Relaxed point defects in LaBiO4 (C2/c)

Each is one defect in a periodic cell, named by the atoms that it adds and removes. Nearby atoms may have rearranged, and its site needn't be the most stable one. Unless it was free, the lattice is the bulk crystal's, which may come from another functional.

One interstitial Fe atom (Bi10FeLa10O40, charge -2, atomic moments summing to 3.7 μB), loosely relaxed in r2SCAN:
61
Lattice="-3.0086 -5.7873 8.2869 -3.0086 5.7873 8.2869 -7.7866 -5.7873 -4.1609" pbc="T T T"
O -8.386 -5.704 -1.173
O -4.395 -2.492 -0.688
Bi -8.357 -4.462 0.788
O -2.919 -0.381 0.968
O -6.405 -3.4 1.288
O -8.304 -8.188 2.604
Bi -10.154 -7.226 2.744
O -4.839 -2.359 2.95
O -4.452 0.421 3.02
O -7.54 -4.941 3.106
O -4.912 -4.937 3.098
Fe -6.233 -3.708 3.107
La -10.027 -1.57 3.072
La -2.446 -1.586 3.088
Bi -6.237 -0.816 3.083
O -7.632 -2.359 3.257
O -10.221 -3.45 4.599
O -9.888 -6.269 4.862
O -6.067 -3.407 4.924
O -2.553 -2.989 4.961
O -6.152 -0.313 5.101
O -2.422 -0.141 5.143
Bi -7.927 1.128 5.149
O -9.567 -0.384 5.224
La -4.254 1.64 5.245
O -9.462 -9.112 5.348
La -8.187 -4.339 5.339
O -6.234 -6.217 5.362
Bi -4.085 -4.489 5.39
O -2.136 2.797 5.375
O -8.088 -2.498 6.872
O -4.468 3.221 7.006
La -9.523 -7.399 7.111
O -11.103 -5.498 7.064
O -7.775 0.349 7.087
Bi -9.589 -1.137 7.231
O -11.43 -8.732 7.255
Bi -5.894 -6.922 7.25
O -3.969 -2.881 7.257
La -5.968 -1.59 7.328
O -4.235 0.227 7.3
O -4.104 -5.683 7.377
O -7.692 -5.431 7.382
O -11.019 -2.563 7.462
O -6.009 -3.324 9.078
O -9.258 -0.421 9.115
La -7.3 1.456 9.137
La -11.241 -4.184 9.175
Bi -7.557 -4.645 9.316
La -3.84 -4.328 9.338
Bi -3.858 0.905 9.28
O -9.33 -6.103 9.351
O -5.609 -0.411 9.454
O -9.035 -3.308 9.64
O -5.252 2.363 9.828
O -11.025 -5.363 11.438
La -9.229 -1.47 11.386
Bi -5.337 -1.464 11.71
O -7.215 -2.432 11.855
O -9.478 -3.309 13.11
O -5.269 -0.107 13.522

One interstitial Fe atom (Bi10FeLa10O40, charge -4, atomic moments summing to 1.9 μB), loosely relaxed in r2SCAN:
61
Lattice="-3.0086 -5.7873 8.2869 -3.0086 5.7873 8.2869 -7.7866 -5.7873 -4.1609" pbc="T T T"
O -8.366 -5.728 -1.24
O -4.408 -2.477 -0.661
Bi -8.356 -4.505 0.805
O -2.936 -0.375 0.969
O -6.424 -3.392 1.262
O -8.258 -8.235 2.559
Bi -10.123 -7.246 2.736
O -4.85 -2.373 2.907
O -4.46 0.43 3.011
O -7.566 -5.005 3.094
O -4.9 -5.004 3.08
Fe -6.234 -3.68 3.087
La -10.018 -1.567 3.073
La -2.449 -1.566 3.098
Bi -6.235 -0.815 3.085
O -7.618 -2.374 3.269
O -10.225 -3.412 4.633
O -6.044 -3.392 4.916
O -2.562 -3.021 4.908
O -9.875 -6.211 4.988
O -6.147 -0.295 5.12
O -2.469 -0.136 5.055
O -9.531 -0.376 5.205
Bi -7.917 1.143 5.151
O -9.463 -9.089 5.315
La -8.164 -4.347 5.279
La -4.243 1.611 5.253
O -6.256 -6.236 5.365
Bi -4.111 -4.504 5.363
O -2.12 2.773 5.416
O -8.062 -2.48 6.842
O -4.467 3.216 6.999
La -9.538 -7.374 7.13
O -11.174 -5.477 7.12
O -7.801 0.384 7.094
O -11.427 -8.736 7.243
O -4.04 -2.947 7.221
Bi -9.582 -1.142 7.211
Bi -5.894 -6.93 7.25
La -5.934 -1.59 7.324
O -4.297 0.308 7.333
O -4.103 -5.729 7.411
O -7.667 -5.398 7.367
O -11.01 -2.569 7.464
O -6.01 -3.3 9.149
O -9.245 -0.439 9.097
La -11.233 -4.178 9.204
La -7.311 1.441 9.181
O -9.332 -6.08 9.338
Bi -7.559 -4.642 9.308
La -3.843 -4.315 9.309
Bi -3.845 0.911 9.307
O -5.604 -0.419 9.464
O -9.007 -3.285 9.61
O -5.249 2.379 9.818
O -11.016 -5.359 11.447
La -9.245 -1.457 11.374
Bi -5.35 -1.462 11.725
O -7.223 -2.431 11.916
O -9.475 -3.291 13.135
O -5.221 -0.14 13.559

One interstitial Fe atom (Bi10FeLa10O40, charge -3, atomic moments summing to 2.8 μB), loosely relaxed in r2SCAN:
61
Lattice="-3.0086 -5.7873 8.2869 -3.0086 5.7873 8.2869 -7.7866 -5.7873 -4.1609" pbc="T T T"
O -8.358 -5.702 -1.208
O -4.41 -2.481 -0.68
Bi -8.374 -4.478 0.76
O -2.92 -0.38 0.964
O -6.403 -3.416 1.28
O -8.253 -8.234 2.582
Bi -10.124 -7.247 2.73
O -4.833 -2.368 2.934
O -4.468 0.419 3.018
O -7.545 -4.956 3.097
O -4.919 -4.952 3.082
Fe -6.234 -3.725 3.09
La -10.028 -1.571 3.078
La -2.44 -1.568 3.096
Bi -6.235 -0.831 3.083
O -7.636 -2.371 3.247
O -10.226 -3.424 4.615
O -6.064 -3.418 4.901
O -2.553 -2.997 4.933
O -9.866 -6.213 4.963
O -6.149 -0.326 5.104
O -2.427 -0.099 5.059
Bi -7.927 1.133 5.144
O -9.548 -0.383 5.213
O -9.466 -9.099 5.316
La -8.191 -4.336 5.326
La -4.242 1.613 5.257
O -6.259 -6.225 5.357
Bi -4.09 -4.474 5.409
O -2.129 2.805 5.377
O -8.059 -2.484 6.862
O -4.468 3.227 6.997
La -9.538 -7.372 7.104
O -11.153 -5.48 7.117
O -7.783 0.362 7.084
Bi -5.901 -6.929 7.241
O -4.039 -2.955 7.209
Bi -9.575 -1.14 7.224
O -11.423 -8.743 7.251
La -5.933 -1.585 7.349
O -4.311 0.301 7.332
O -4.109 -5.707 7.382
O -7.685 -5.417 7.38
O -11.01 -2.558 7.461
O -6.006 -3.31 9.142
O -9.246 -0.426 9.108
La -7.285 1.453 9.135
La -11.235 -4.173 9.2
Bi -7.549 -4.647 9.317
La -3.843 -4.316 9.309
Bi -3.848 0.905 9.307
O -9.333 -6.11 9.351
O -5.615 -0.415 9.482
O -9.013 -3.301 9.606
O -5.248 2.374 9.828
O -11.011 -5.372 11.441
La -9.247 -1.49 11.376
Bi -5.349 -1.471 11.743
O -7.231 -2.436 11.888
O -9.471 -3.31 13.139
O -5.26 -0.105 13.559

One interstitial Fe atom (Bi10FeLa10O40, charge -1, atomic moments summing to 2.8 μB), loosely relaxed in r2SCAN:
61
Lattice="-3.0086 -5.7873 8.2869 -3.0086 5.7873 8.2869 -7.7866 -5.7873 -4.1609" pbc="T T T"
O -8.409 -5.706 -1.145
O -4.379 -2.498 -0.678
Bi -8.331 -4.442 0.801
La -4.306 -4.331 0.856
O -2.907 -0.374 0.978
O -6.407 -3.382 1.304
O -8.405 -8.105 2.639
Bi -10.21 -7.195 2.757
O -4.848 -2.345 2.969
O -4.446 0.431 3.015
O -7.521 -4.929 3.131
O -4.899 -4.926 3.126
Fe -6.235 -3.689 3.133
La -10.025 -1.572 3.062
La -2.457 -1.597 3.086
Bi -6.245 -0.799 3.067
O -7.635 -2.347 3.264
O -10.216 -3.486 4.557
O -9.875 -6.342 4.709
O -6.083 -3.396 4.951
O -2.586 -2.968 5.023
O -6.156 -0.307 5.089
O -9.578 -0.398 5.238
O -2.38 -0.187 5.236
Bi -7.928 1.112 5.151
La -4.271 1.658 5.225
O -2.154 2.817 5.333
O -9.455 -9.135 5.376
O -6.197 -6.215 5.376
Bi -4.101 -4.526 5.361
La -8.197 -4.361 5.358
O -8.124 -2.528 6.897
O -10.992 -5.477 6.981
O -4.469 3.195 7.027
La -9.494 -7.416 7.104
O -7.76 0.326 7.089
Bi -9.606 -1.141 7.246
O -4.121 0.128 7.234
O -11.389 -8.748 7.279
Bi -5.881 -6.921 7.272
La -6.003 -1.608 7.289
O -4.083 -5.676 7.37
O -7.677 -5.444 7.389
O -3.899 -2.782 7.364
O -11.041 -2.562 7.475
O -6.011 -3.322 9.048
O -9.278 -0.407 9.124
La -11.253 -4.179 9.157
Bi -3.866 0.904 9.24
O -9.338 -6.09 9.339
Bi -7.567 -4.63 9.311
La -3.834 -4.337 9.358
O -5.599 -0.378 9.368
O -9.066 -3.31 9.675
O -5.249 2.355 9.838
O -11.044 -5.355 11.429
La -9.255 -1.458 11.4
Bi -5.335 -1.501 11.7
O -7.228 -2.407 11.854
O -9.491 -3.309 13.098
O -5.287 -0.105 13.459

One interstitial Fe atom (Bi10FeLa10O40, charge +1, atomic moments summing to 1.1 μB), loosely relaxed in r2SCAN:
61
Lattice="-3.0086 -5.7873 8.2869 -3.0086 5.7873 8.2869 -7.7866 -5.7873 -4.1609" pbc="T T T"
O -8.423 -5.665 -1.083
O -4.376 -2.438 -0.688
O -6.435 -6.155 0.835
Bi -8.298 -4.531 0.818
La -4.35 -4.276 0.825
O -2.804 -0.318 0.965
O -6.531 -3.371 1.258
O -8.466 -8.195 2.633
O -4.874 -2.38 2.861
Bi -10.126 -7.081 2.965
O -4.426 0.392 3.008
O -7.536 -4.957 3.08
O -4.871 -5.008 3.079
Fe -6.24 -3.715 3.101
La -9.982 -1.6 3.051
La -2.511 -1.618 3.121
Bi -6.237 -0.805 3.062
O -7.589 -2.372 3.381
O -10.196 -3.366 4.7
O -9.741 -6.237 4.845
O -2.778 -3.237 4.918
O -5.895 -3.491 4.969
O -6.14 -0.293 5.083
Bi -7.951 1.109 5.149
Bi -4.177 -4.765 5.153
O -9.641 -0.385 5.229
La -4.268 1.649 5.23
O -6.001 -6.195 5.32
La -8.154 -4.303 5.343
O -2.22 -0.283 5.297
O -9.455 -9.119 5.447
O -2.07 2.553 5.583
O -8.103 -2.507 6.914
O -11.114 -5.483 7.002
O -4.426 3.267 7.018
O -7.798 0.313 7.086
La -9.534 -7.411 7.174
O -4.11 -5.482 7.178
Bi -9.633 -1.158 7.23
Bi -5.864 -6.885 7.276
La -5.949 -1.581 7.253
O -3.982 0.226 7.291
O -11.472 -8.763 7.36
O -7.601 -5.416 7.371
O -11.094 -2.564 7.523
O -3.823 -2.617 7.544
O -6.011 -3.242 9.131
La -11.297 -4.212 9.169
O -9.329 -6.063 9.336
Bi -7.542 -4.612 9.318
La -3.819 -4.311 9.34
O -5.629 -0.263 9.277
Bi -3.876 1.036 9.281
O -9.075 -3.316 9.647
O -5.296 2.456 9.777
O -11.061 -5.399 11.426
La -9.277 -1.545 11.362
Bi -5.404 -1.509 11.387
O -7.205 -2.455 11.879
O -9.51 -3.305 13.107
O -5.477 -0.248 13.28

One interstitial Fe atom (Bi10FeLa10O40, charge +3, atomic moments summing to 1 μB), loosely relaxed in r2SCAN:
61
Lattice="-3.0086 -5.7873 8.2869 -3.0086 5.7873 8.2869 -7.7866 -5.7873 -4.1609" pbc="T T T"
O -8.429 -5.537 -0.983
O -4.331 -2.528 -0.743
O -6.491 -6.188 0.844
La -4.364 -4.309 0.813
O -2.803 -0.365 0.936
Bi -8.268 -4.705 0.994
O -6.562 -3.42 1.219
O -9.737 -3.238 1.274
O -8.457 -8.127 2.713
O -4.887 -2.361 2.834
O -4.404 0.414 2.992
Bi -10.161 -7.099 3.062
O -7.564 -4.967 3.093
O -4.911 -4.966 3.078
Fe -6.233 -3.683 3.086
La -9.934 -1.622 3.058
La -2.533 -1.62 3.113
Bi -6.233 -0.775 3.086
O -7.581 -2.362 3.336
O -10.162 -3.381 4.715
O -9.825 -6.207 4.937
O -2.724 -3.235 4.893
O -5.905 -3.413 4.951
O -6.123 -0.261 5.103
Bi -4.198 -4.7 5.181
O -9.669 -0.365 5.238
Bi -7.917 1.148 5.182
La -4.199 1.646 5.221
O -5.985 -6.187 5.331
La -8.1 -4.31 5.357
O -2.242 -0.28 5.402
O -9.444 -9.123 5.524
O -8.138 -2.531 6.92
O -11.635 -8.454 6.976
O -4.361 3.245 6.965
O -11.378 -5.577 7.087
O -7.797 0.267 7.101
La -9.488 -7.421 7.24
O -4.034 -5.54 7.158
La -5.988 -1.633 7.219
Bi -9.64 -1.155 7.199
Bi -5.835 -6.94 7.261
O -7.677 -5.519 7.358
O -4.094 0.209 7.374
O -3.842 -2.668 7.48
O -11.116 -2.542 7.494
O -6.032 -3.337 8.93
La -11.278 -4.141 9.238
Bi -7.56 -4.64 9.277
La -3.847 -4.322 9.309
Bi -3.843 1.048 9.311
O -9.357 -6.049 9.356
O -5.653 -0.418 9.526
O -9.056 -3.307 9.687
O -5.311 2.407 9.741
La -9.242 -1.532 11.375
Bi -5.316 -1.313 11.4
O -11.07 -5.373 11.468
O -7.02 -2.34 11.748
O -9.428 -3.309 13.059
O -5.449 -0.283 13.219
